Relaxed crystal structures

SrPd6Sb4 (P-6m2), relaxed in r2SCAN:
{"group": "P-6m2", "cell": {"a": 7.706, "c": 4.257}, "sites": [["Sr", "1a", 0, 0, 0], ["Pd", "3j", 0.5399, 0.4601, 0], ["Pd", "3k", 0.2049, 0.7951, 0.5], ["Sb", "1c", "1/3", "2/3", 0], ["Sb", "3k", 0.81, 0.19, 0.5]]}

PrPdSb (P63/mmc), relaxed in r2SCAN:
{"group": "P6_3/mmc", "cell": {"a": 4.597, "c": 8.149}, "sites": [["Pr", "2a", 0, 0, 0], ["Pd", "2c", "1/3", "2/3", 0.25], ["Sb", "2d", "1/3", "2/3", 0.75]]}

Pr3Pd6Sb5 (Pmmn), relaxed in r2SCAN:
{"group": "Pmmn", "origin": 2, "cell": {"a": 4.463, "b": 13.489, "c": 10.262}, "sites": [["Pr", "2a", 0.25, 0.25, 0.2434], ["Pr", "4e", 0.25, 0.5774, 0.2468], ["Pd", "2b", 0.25, 0.75, 0.0117], ["Pd", "2b", 0.25, 0.75, 0.4802], ["Pd", "4e", 0.25, 0.0867, 0.9943], ["Pd", "4e", 0.25, 0.5681, 0.6064], ["Sb", "2a", 0.25, 0.25, 0.8402], ["Sb", "4e", 0.25, 0.1225, 0.5207], ["Sb", "4e", 0.25, 0.586, 0.8614]]}

Ce3Pd6Sb5 (Pmmn), relaxed in r2SCAN:
{"group": "Pmmn", "origin": 2, "cell": {"a": 4.469, "b": 13.535, "c": 10.175}, "sites": [["Ce", "2a", 0.25, 0.25, 0.2435], ["Ce", "4e", 0.25, 0.5779, 0.2459], ["Pd", "2b", 0.25, 0.75, 0.0125], ["Pd", "2b", 0.25, 0.75, 0.4808], ["Pd", "4e", 0.25, 0.0887, 0.9931], ["Pd", "4e", 0.25, 0.5681, 0.6054], ["Sb", "2a", 0.25, 0.25, 0.8351], ["Sb", "4e", 0.25, 0.1226, 0.5219], ["Sb", "4e", 0.25, 0.5854, 0.862]]}

PdSb2 (Pa-3), relaxed in r2SCAN:
{"group": "Pa-3", "cell": {"a": 6.525}, "sites": [["Pd", "4a", 0, 0, 0], ["Sb", "8c", 0.3741, 0.3741, 0.3741]]}

Ca2Pd3Sb4 (I4/mmm), relaxed in r2SCAN:
{"group": "I4/mmm", "cell": {"a": 4.491, "c": 41.924}, "sites": [["Ca", "4e", 0, 0, 0.0558], ["Ca", "4e", 0, 0, 0.1868], ["Pd", "4c", 0, 0.5, 0], ["Pd", "4d", 0, 0.5, 0.25], ["Pd", "4e", 0, 0, 0.3461], ["Sb", "4e", 0, 0, 0.2842], ["Sb", "4e", 0, 0, 0.4629], ["Sb", "8g", 0, 0.5, 0.1187]]}
